Relaxed point defects in GeSi4ClH2 (C2/m)

Each is one defect in a periodic cell, named by the atoms that it adds and removes. Nearby atoms may have rearranged, and its site needn't be the most stable one. Unless it was free, the lattice is the bulk crystal's, which may come from another functional.

Cl in place of one Si atom (Cl7Ge6H12Si23, charge -2, atomic moments summing to 0.4 μB), loosely relaxed in r2SCAN+rVV10:
48
Lattice="0.4606 -3.8835 -9.3881 -8.4995 -5.8252 -0.1276 -8.4995 5.8252 -0.1276" pbc="T T T"
Si -12.997 -5.882 -9.485
Si -12.988 -1.942 -9.465
Si -5.14 -3.906 -8.642
Ge -8.573 -5.804 -8.483
Ge -8.591 -1.958 -8.536
Ge -8.611 1.898 -8.366
Si -9.92 -7.747 -8.268
Si -9.973 -3.892 -8.302
Si -9.977 -0.055 -8.213
Si -14.035 -1.924 -7.361
Si -6.504 -5.575 -7.32
Si -6.544 -2.245 -7.338
Si -5.552 -0.085 -7.254
Si -6.772 1.908 -6.854
Cl -10.763 -3.897 -6.358
H -12.954 -1.858 -6.333
H -4.445 -0.152 -6.25
Cl -10.356 -0.306 -6.162
Cl -1.743 -1.635 -6.02
H -6.761 -5.166 -5.904
H -6.889 -2.63 -5.936
H -3.09 -2.94 -5.777
Cl -4.071 -3.816 -5.587
H -7.325 1.894 -5.468
H -9.503 1.997 -4.298
H -9.442 -2.126 -4.234
H -9.383 -5.787 -4.114
Cl -14.556 -1.889 -3.619
H -12.307 -0.076 -3.581
Cl -6.174 -3.939 -3.4
H -12.303 -3.909 -3.349
H -3.823 -1.93 -3.246
Cl -5.709 -0.024 -3.112
Si -9.992 1.952 -2.889
Si -9.957 -2.026 -2.839
Si -11.206 -0.044 -2.583
Si -1.438 -0.017 -2.605
Si -11.235 -3.931 -2.309
Si -2.744 -1.944 -2.224
Si -6.75 3.843 -1.508
Si -6.789 -3.895 -1.416
Ge -8.158 1.911 -1.399
Ge -8.153 -1.945 -1.336
Si -6.79 -0.016 -1.317
Ge -8.114 -5.865 -1.208
Si -12.2 -0.03 -0.452
Si -3.819 -1.778 -0.094
Si -3.817 1.723 -0.062

Cl in place of one Si atom (Cl7Ge6H12Si23, charge -4, atomic moments summing to 0.4 μB), loosely relaxed in r2SCAN+rVV10:
48
Lattice="0.4606 -3.8835 -9.3881 -8.4995 -5.8252 -0.1276 -8.4995 5.8252 -0.1276" pbc="T T T"
Si -12.935 -1.907 -9.565
Si -13.032 -5.896 -9.463
Si -4.571 -3.966 -9.293
Ge -8.765 -6.095 -8.537
Ge -8.808 -1.804 -8.423
Si -9.871 -3.953 -8.243
Si -1.412 -2.469 -8.165
Si -9.66 0.634 -8.181
Ge -7.509 1.931 -7.778
Si -13.74 -1.561 -7.407
Si -5.819 0.05 -7.388
Si -5.688 -3.921 -7.196
Si -6.98 -5.888 -6.987
Si -6.927 -1.957 -6.97
H -12.621 -0.675 -6.967
Cl -2.347 -2.007 -6.261
H -4.847 0.163 -6.262
Cl -10.306 -4.124 -6.172
Cl -10.429 0.338 -6.199
H -4.648 -3.998 -6.128
Cl -13.374 -3.025 -5.956
H -7.481 -5.996 -5.582
H -7.384 -1.905 -5.546
H -7.544 1.009 -5.429
H -8.047 1.28 -4.85
H -9.444 -1.961 -4.215
H -9.034 -5.829 -3.901
H -12.165 -4.007 -3.591
Cl -6.095 -3.985 -3.513
Cl -14.692 -1.839 -3.514
H -12.246 -0.011 -3.394
H -3.684 -1.917 -3.296
Cl -5.894 -0.046 -3.315
Si -9.751 1.918 -3.078
Si -9.944 -1.958 -2.808
Si -11.175 -3.96 -2.478
Si -1.315 -0.055 -2.493
Si -11.105 0.078 -2.429
Si -2.568 -2.04 -2.31
Si -6.73 -3.961 -1.501
Si -6.805 -0.01 -1.412
Si -6.811 3.884 -1.394
Ge -8.1 -2.017 -1.301
Ge -8.211 1.936 -1.236
Ge -8.107 -5.817 -0.927
Si -12.176 -0.053 -0.303
Si -3.705 1.86 -0.233
Si -3.503 -1.897 -0.145

Ge in place of one Si atom (Cl14Ge15H28Si55, charge +1, atomic moments summing to 0.6 μB), relaxed in r2SCAN+rVV10:
112
Lattice="-8.4995 9.7086 -0.1276 -8.9601 -1.9417 9.2606 8.0389 5.8252 9.5157" pbc="T T T"
Ge -8.963 9.714 1.002
Si -1.845 1.941 1.34
Si -5.897 3.886 2.263
Si -5.889 7.77 2.265
Si -7.181 5.829 2.574
Si -7.181 9.708 2.579
Cl -2.606 1.937 3.274
H -4.809 3.878 3.279
Cl -2.605 5.817 3.273
H -4.798 7.768 3.277
H -7.778 5.828 3.939
H -7.774 9.708 3.946
H 0.726 3.878 4.073
H -9.688 5.821 5.204
H -9.688 9.71 5.208
H -1.181 3.867 5.327
H -1.196 7.766 5.324
H -12.661 7.769 5.864
Cl -6.363 0.001 6
H -4.167 1.943 5.991
Cl -6.361 3.883 6.004
H -4.162 5.818 5.977
Cl -6.358 7.768 6.002
H -4.165 9.719 5.974
Cl -6.357 11.654 6.002
H 4.331 3.893 6.12
Cl 2.133 5.831 6.123
Si -10.288 5.823 6.568
Si -10.289 9.711 6.571
Si -1.782 3.884 6.69
Si -1.79 7.772 6.69
Si -1.785 11.66 6.692
Si -11.573 7.765 6.879
Si -3.077 1.942 7.003
Si -3.076 5.822 6.994
Si -3.079 9.716 6.991
Si -3.079 13.597 7.005
Si -7.124 0.004 7.934
Si -7.121 3.889 7.939
Si -7.145 7.772 7.925
Si -7.12 11.656 7.935
Ge -8.503 1.942 8.145
Ge -8.511 5.819 8.146
Si 1.372 5.833 8.057
Ge -8.508 9.713 8.145
Si 1.372 9.718 8.06
Ge -0.002 3.882 8.27
Ge -0.006 7.77 8.266
Ge -0.003 11.658 8.269
Si -12.552 3.887 9.031
Si -12.544 7.77 9.032
Si -4.034 5.797 9.149
Si -4.032 9.748 9.148
Si -4.047 1.935 9.157
Si -4.051 13.607 9.158
Si 4.446 7.772 9.287
Si -13.871 5.826 9.375
Si -5.376 -0.006 9.502
Si -5.374 3.868 9.508
Ge -5.372 7.767 9.526
Si -5.375 11.664 9.507
Si 3.117 5.83 9.63
Si 3.121 9.708 9.629
Ge -9.421 1.943 10.39
Ge -9.42 5.826 10.396
Ge -9.424 9.71 10.394
Ge -0.922 3.888 10.516
Ge -0.928 7.772 10.51
Ge -0.924 11.657 10.514
Si -10.802 3.878 10.599
Si -10.8 7.761 10.605
Si -2.301 1.94 10.727
Si -2.303 5.821 10.722
Si -2.303 9.712 10.724
Si -2.305 13.593 10.729
Si -6.351 0 11.654
Si -6.349 3.885 11.661
Si -6.366 7.772 11.712
Si -6.35 11.653 11.66
Si 2.141 5.832 11.781
Si -7.64 1.94 11.966
Si -7.648 5.819 11.986
Si -7.651 9.716 11.982
Si 0.859 3.883 12.092
Si 0.85 7.77 12.089
Cl -11.56 7.766 12.54
H -13.76 9.707 12.539
Cl -3.086 5.831 12.648
Cl -3.066 1.943 12.66
H -5.263 3.878 12.677
H -5.283 7.783 12.731
Cl -3.079 9.713 12.653
H -5.263 11.655 12.676
Cl -3.064 13.596 12.664
H 3.23 5.833 12.795
H -8.256 5.799 13.347
H -8.256 9.744 13.345
H 0.261 3.888 13.457
H 0.254 7.771 13.455
H -10.151 9.732 14.586
H -1.654 3.89 14.716
H -1.655 7.769 14.716
H -4.627 5.829 15.384
Cl -6.83 7.775 15.385
H -4.628 9.707 15.382
Cl -6.818 11.661 15.388
Si -2.246 3.889 16.084
Si -2.246 7.769 16.084
Si -3.537 5.827 16.397
Si -3.539 9.706 16.395
Si -7.58 11.66 17.322
Ge -0.466 3.884 17.661

One H vacancy (Cl14Ge14H27Si56, charge -1), loosely relaxed in r2SCAN+rVV10:
111
Lattice="-8.4995 9.7086 -0.1276 -8.9601 -1.9417 9.2606 8.0389 5.8252 9.5157" pbc="T T T"
Ge -8.883 9.711 1.077
Si -1.825 1.905 1.325
Si -5.912 3.919 2.242
Si -5.983 7.905 2.272
Si -7.174 5.882 2.545
Si -7.366 9.706 2.939
H -4.857 7.787 3.246
Cl -2.636 1.945 3.252
H -4.824 3.902 3.259
Cl -2.614 5.821 3.266
H -7.79 5.829 3.903
H 0.706 3.878 4.034
H -9.687 5.824 5.205
H -9.642 9.71 5.194
H -1.193 3.879 5.33
H -1.188 7.768 5.333
H -12.651 7.77 5.862
Cl -6.363 -0.003 5.976
H -4.155 1.93 5.99
Cl -6.366 3.878 5.994
H -4.157 5.818 5.99
Cl -6.349 7.76 6.005
H -4.16 9.707 5.987
Cl -6.35 11.656 6.013
H 4.343 3.885 6.106
Cl 2.132 5.826 6.125
Si -10.283 5.826 6.572
Si -10.266 9.704 6.553
Si -1.787 3.875 6.698
Si -1.784 7.769 6.7
Si -1.781 11.657 6.701
Si -11.566 7.77 6.881
Si -3.069 1.927 7.008
Si -3.068 5.821 7.005
Si -3.073 9.713 7.003
Si -3.073 13.599 6.998
Si -7.122 -0.017 7.921
Si -7.133 3.87 7.933
Si -7.127 7.759 7.935
Si -7.127 11.647 7.944
Ge -8.491 1.923 8.145
Ge -8.492 5.817 8.141
Si 1.365 5.826 8.064
Ge -8.49 9.702 8.139
Si 1.369 9.724 8.065
Ge 0.005 3.88 8.267
Ge 0.01 7.775 8.266
Ge 0.011 11.672 8.269
Si -12.575 3.905 9.034
Si -12.578 7.768 9.021
Si -4.073 1.913 9.155
Si -4.061 5.818 9.154
Si -4.061 9.706 9.155
Si -4.044 13.596 9.156
Si 4.453 7.769 9.282
Si -13.902 5.84 9.396
Si -5.406 -0.016 9.526
Si -5.369 3.87 9.489
Si -5.372 7.762 9.495
Si -5.363 11.657 9.495
Si 3.135 5.828 9.61
Si 3.136 9.712 9.617
Ge -9.447 1.928 10.383
Ge -9.445 5.814 10.379
Ge -9.442 9.698 10.378
Ge -0.943 3.875 10.506
Ge -0.939 7.774 10.505
Ge -0.941 11.67 10.508
Si -10.81 3.871 10.587
Si -10.813 7.758 10.577
Si -2.309 1.931 10.71
Si -2.297 5.825 10.709
Si -2.296 9.722 10.708
Si -2.283 13.632 10.712
Si -6.37 3.844 11.634
Si -6.361 7.755 11.645
Si -6.357 11.648 11.643
Si -6.444 -0.136 11.665
Si 2.138 5.833 11.758
Si -7.639 1.882 11.935
Si -7.643 5.801 11.937
Si -7.647 9.703 11.944
Si 0.854 3.885 12.069
Si 0.858 7.784 12.066
Cl -11.566 7.76 12.52
H -13.816 9.69 12.509
Cl -3.072 1.927 12.649
H -5.277 3.864 12.645
Cl -3.066 5.822 12.646
Cl -3.065 9.712 12.646
Cl -3.094 13.583 12.639
H -5.274 7.763 12.662
H -5.272 11.648 12.66
H 3.224 5.828 12.775
H -8.234 5.809 13.307
H -8.238 9.702 13.313
H 0.258 3.881 13.436
H 0.258 7.776 13.432
H -10.153 9.711 14.591
H -1.653 3.884 14.714
H -1.654 7.77 14.719
H -4.617 5.821 15.368
Cl -6.825 7.777 15.386
H -4.616 9.714 15.383
Cl -6.821 11.664 15.367
Si -2.232 3.885 16.089
Si -2.242 7.766 16.091
Si -3.532 5.82 16.387
Si -3.532 9.708 16.404
Si -7.582 11.673 17.311
Ge -0.466 3.886 17.687
